Relaxed structures from a DFT study of F on O's site in amorphous In-Ga oxide (In:Ga = 3:1)

They can include metastable forms and reference structures, such as a clean host or a free molecule. Learned potentials proposed many of the starting structures, and made any amorphous part.

A periodic cell (FGa18In54O107, charge +1), relaxed in r2SCAN:
180
Lattice="13.2113 0 0 0 13.2113 0 0 0 13.2113" pbc="T T T"
In 5.095 2.703 0.072
In 6.276 7.626 0.19
O 12.389 11.536 0.197
O 1.807 12.074 0.186
O 11.639 1.139 0.43
O 1.026 1.471 0.598
O 3.071 3.629 0.614
O 9.565 3.623 0.638
O 12.172 8.798 0.552
In 8.527 9.995 0.652
In 7.784 0.471 0.761
In 5.446 11.161 0.766
O 7.667 6.078 0.908
O 12.23 5.483 1.116
O 1.623 6.952 1.109
In 2.78 0.36 1.24
In 0.721 10.528 1.201
In 3.314 8.281 1.31
In 10.88 12.396 1.346
O 5.872 4.069 1.39
O 7.339 11.705 1.572
Ga 12.887 1.716 1.862
O 5.037 7.065 1.855
O 7.603 8.463 1.853
O 10.212 7.122 1.954
O 4.805 9.681 1.984
O 6.626 1.596 2.064
O 4.418 12.463 2.137
O 9.296 0.215 2.241
Ga 0.345 6.206 2.186
In 10.715 4.604 2.271
O 9.827 10.59 2.275
Ga 2.646 3.45 2.357
Ga 5.092 5.356 2.462
Ga 8.473 6.726 2.469
O 2.224 9.844 2.548
In 11.214 8.979 2.57
O 12.206 0.183 2.839
O 3.623 1.826 2.758
O 11.649 2.792 2.775
In 7.28 3.377 2.991
O 12.793 10.367 3.02
O 1.089 2.582 3.06
O 3.422 4.932 3.088
O 8.833 4.851 3.117
O 12.821 7.634 3.154
O 1.774 12.734 3.186
In 6.21 8.949 3.335
Ga 8.533 11.824 3.329
In 5.424 0.613 3.484
O 0.816 5.22 3.674
In 3.359 11.28 3.676
In 10.545 1.149 3.918
O 6.189 4.945 3.902
In 1.089 8.899 4.085
O 8.274 7.268 4.239
O 2.937 7.854 4.248
In 13.194 12.04 4.154
In 2.318 1.223 4.334
O 8.798 2.357 4.273
O 11.294 5.011 4.417
O 7.114 12.727 4.371
O 7.878 10.118 4.464
O 9.927 12.346 4.482
In 13.003 3.571 4.577
O 10.758 8.701 4.651
O 4.937 10.374 4.725
O 5.981 2.204 4.834
In 2.506 5.848 4.8
O 5.765 7.684 4.872
In 11.871 6.937 4.991
O 3.892 13.173 5.021
Ga 8.99 8.719 5.107
O 1.438 10.73 5.227
In 9.73 3.925 5.427
O 11.433 2.423 5.525
In 6.938 6.128 5.481
O 3.098 3.915 5.607
O 0.586 7.475 5.622
In 7.684 1.2 5.759
O 1.134 1.98 5.802
Ga 4.841 3.272 5.813
In 4.245 8.599 5.783
O 12.319 12.78 5.832
In 6.655 11.149 5.942
O 8.748 5.519 6.501
In 10.343 12.053 6.463
O 0.518 4.459 6.555
O 5.863 4.568 6.602
O 3.277 6.757 6.749
O 9.359 0.579 6.864
O 8.938 8.405 6.947
In 12.73 1.238 7.031
O 8.509 2.893 6.995
O 11.363 6.397 6.974
O 6.285 13.072 6.969
Ga 1.983 3.277 7.11
In 4.212 0.114 7.192
O 4.124 2.169 7.217
O 5.578 9.747 7.312
In 1.211 11.034 7.281
In 1.5 7.721 7.418
F 2.981 9.269 7.358
O 8.298 11.224 7.451
Ga 12.64 5.318 7.739
O 6.371 6.859 7.658
Ga 9.712 6.862 7.706
O 11.285 10.896 7.835
O 3.17 11.674 7.754
In 4.615 5.68 7.987
In 7.659 4.466 8.117
O 0.421 9.312 8.182
Ga 9.597 1.834 8.289
O 0.445 12.739 8.255
O 1.033 2.166 8.417
Ga 6.491 8.486 8.405
O 11.421 1.79 8.541
O 2.972 4.263 8.506
In 9.58 9.853 8.567
O 0.541 6.461 8.755
Ga 4.203 10.415 8.761
In 7.25 12.646 8.826
O 11.836 4.478 9.096
O 5.891 4.296 9.204
O 8.887 5.96 9.168
O 10.497 7.973 9.219
In 4.397 2.701 9.318
Ga 1.568 0.469 9.541
O 8.807 0.665 9.544
O 5.363 11.707 9.473
O 3.403 0.777 9.557
O 8.816 3.243 9.567
O 7.835 9.045 9.592
In 12.363 11.513 9.642
O 6.039 1.318 9.73
In 12.564 8.103 9.714
O 5.237 8.882 9.763
In 12.772 2.796 10.005
O 4.106 6.346 10
In 2.066 5.496 10.087
O 3.001 9.769 10.082
In 10.211 4.614 10.331
O 10.317 10.75 10.336
O 1.179 12.152 10.66
In 8.743 7.483 10.783
Ga 3.718 8.094 10.808
In 7.636 2.032 10.922
O 1.928 7.39 10.926
O 12.841 9.796 10.899
In 6.38 10.32 10.883
O 7.58 11.992 10.856
O 11.692 13.03 10.938
O 0.869 1.469 11.017
In 4.874 0.114 11.108
O 1.037 4.091 11.075
In 5.639 5.189 11.075
In 9.621 12.613 11.101
O 4.258 3.544 11.341
O 11.222 3.14 11.425
O 6.849 6.807 11.517
O 12.295 6.995 11.535
In 2.46 10.912 11.709
O 7.114 3.846 12.001
O 9.579 5.774 11.966
O 4.578 11.472 12.107
In 2.137 2.746 12.214
In 11.215 10.06 12.196
In 0.066 0.006 12.352
O 9.056 1.184 12.369
O 6.332 1.072 12.498
O 9.607 8.579 12.452
In 0.722 7.749 12.574
O 4.319 8.014 12.568
O 3.643 1.162 12.651
Ga 10.478 2.315 12.849
O 6.715 9.696 12.816
Ga 8.315 4.781 13.042
O 9.711 11.523 12.957
O 1.905 9.394 13.071
In 10.981 6.948 13.183

A periodic cell (FGa18In54O107, charge +1), relaxed in HSE06:
180
Lattice="13.2113 0 0 0 13.2113 0 0 0 13.2113" pbc="T T T"
In 5.06 2.737 0.024
In 6.271 7.633 0.183
O 12.395 11.538 0.214
O 1.814 12.062 0.21
O 11.637 1.134 0.428
O 1.022 1.45 0.608
O 3.036 3.631 0.603
O 9.586 3.631 0.608
O 12.167 8.814 0.551
In 8.529 9.992 0.651
In 7.771 0.489 0.773
In 5.451 11.149 0.776
O 7.662 6.083 0.888
O 12.223 5.509 1.139
O 1.621 6.965 1.12
In 2.788 0.348 1.239
In 0.724 10.525 1.213
In 3.319 8.284 1.292
In 10.876 12.393 1.337
O 5.867 4.029 1.376
O 7.339 11.719 1.55
O 5.006 7.025 1.8
O 7.582 8.469 1.842
Ga 12.881 1.699 1.865
O 10.197 7.171 1.924
O 4.822 9.658 1.977
O 6.676 1.584 2.131
O 9.302 0.209 2.234
Ga 0.345 6.223 2.205
O 4.418 12.454 2.15
Ga 2.647 3.43 2.349
In 10.725 4.586 2.257
O 9.818 10.598 2.278
Ga 5.1 5.334 2.434
Ga 8.476 6.73 2.445
In 11.217 8.989 2.566
O 2.229 9.835 2.563
O 12.197 0.176 2.844
O 3.605 1.805 2.751
O 11.652 2.786 2.767
In 7.306 3.387 2.975
O 12.798 10.373 3.027
O 1.084 2.591 3.066
O 3.446 4.889 3.097
O 8.849 4.858 3.059
O 12.82 7.645 3.162
O 1.767 12.728 3.207
In 6.221 8.959 3.344
Ga 8.539 11.845 3.322
In 5.424 0.614 3.49
O 0.829 5.241 3.699
In 3.356 11.279 3.677
In 10.548 1.157 3.909
O 6.219 4.944 3.863
In 1.081 8.906 4.102
O 8.246 7.268 4.216
In 13.187 12.038 4.165
In 2.303 1.219 4.325
O 8.812 2.375 4.281
O 2.902 7.841 4.3
O 11.293 5.01 4.408
O 7.112 12.72 4.376
O 7.865 10.107 4.472
O 9.909 12.375 4.497
In 13.006 3.585 4.58
O 10.737 8.678 4.627
O 4.924 10.371 4.73
In 2.553 5.824 4.787
O 5.736 7.667 4.839
O 5.971 2.178 4.871
In 11.858 6.938 4.989
O 3.883 13.183 5.008
Ga 8.979 8.702 5.096
O 1.418 10.74 5.248
In 9.752 3.918 5.444
O 11.443 2.429 5.511
In 6.923 6.123 5.458
O 3.106 3.908 5.635
In 7.692 1.198 5.747
O 0.511 7.557 5.651
O 1.144 1.977 5.804
Ga 4.84 3.247 5.849
In 4.249 8.593 5.784
O 12.307 12.801 5.828
In 6.666 11.142 5.949
O 8.726 5.51 6.479
In 10.34 12.074 6.467
O 0.502 4.447 6.574
O 5.851 4.578 6.584
O 3.261 6.747 6.755
O 9.325 0.568 6.884
O 8.952 8.399 6.935
In 12.742 1.237 7.031
O 8.528 2.893 6.992
O 11.34 6.351 6.959
O 6.289 13.054 6.974
In 4.228 0.101 7.143
Ga 1.97 3.282 7.122
O 4.138 2.142 7.246
O 5.58 9.75 7.309
In 1.239 11.026 7.301
In 1.492 7.723 7.401
F 2.991 9.267 7.354
O 8.29 11.217 7.463
O 6.342 6.874 7.635
Ga 9.71 6.859 7.7
Ga 12.637 5.325 7.755
O 11.262 10.912 7.832
O 3.189 11.688 7.765
In 4.611 5.678 7.978
In 7.665 4.458 8.096
O 0.447 9.316 8.199
Ga 9.592 1.827 8.297
O 0.453 12.716 8.275
O 1.026 2.152 8.419
Ga 6.484 8.488 8.402
O 11.421 1.797 8.52
O 2.978 4.255 8.514
In 9.578 9.85 8.562
O 0.544 6.476 8.754
Ga 4.217 10.425 8.777
In 7.252 12.641 8.83
O 11.846 4.492 9.122
O 5.897 4.295 9.173
O 8.888 5.954 9.155
O 10.508 7.972 9.203
In 4.4 2.694 9.332
O 5.374 11.706 9.498
Ga 1.566 0.465 9.567
O 8.799 0.663 9.556
O 3.39 0.804 9.627
O 8.811 3.237 9.557
O 7.839 9.025 9.581
In 12.342 11.515 9.632
In 12.563 8.115 9.713
O 6.037 1.318 9.761
O 5.247 8.896 9.764
In 12.769 2.8 9.997
O 4.12 6.347 9.99
In 2.083 5.497 10.086
O 3.022 9.781 10.104
In 10.198 4.598 10.322
O 10.302 10.746 10.328
O 1.19 12.159 10.695
In 8.747 7.481 10.778
Ga 3.728 8.096 10.807
O 7.589 11.982 10.847
In 7.639 2.031 10.929
O 12.814 9.815 10.872
In 6.397 10.318 10.882
O 11.681 12.998 10.949
O 0.828 1.466 11.027
In 5.678 5.193 11.035
O 1.955 7.367 10.951
In 4.872 0.125 11.127
O 1.067 4.073 11.051
In 9.612 12.597 11.104
O 4.296 3.573 11.336
O 11.207 3.12 11.403
O 6.854 6.813 11.514
O 12.315 7.033 11.547
In 2.473 10.919 11.726
O 9.603 5.787 11.946
O 7.158 3.869 11.962
O 4.575 11.503 12.138
In 2.096 2.724 12.229
In 11.218 10.063 12.19
O 9.045 1.171 12.377
O 9.613 8.584 12.435
In 0.058 13.197 12.353
O 6.322 1.106 12.522
In 0.74 7.744 12.581
O 4.329 8.061 12.562
O 3.628 1.183 12.661
Ga 10.477 2.301 12.835
O 6.724 9.704 12.81
Ga 8.337 4.798 13.025
O 9.726 11.501 12.956
O 1.892 9.4 13.074
In 10.987 6.972 13.179
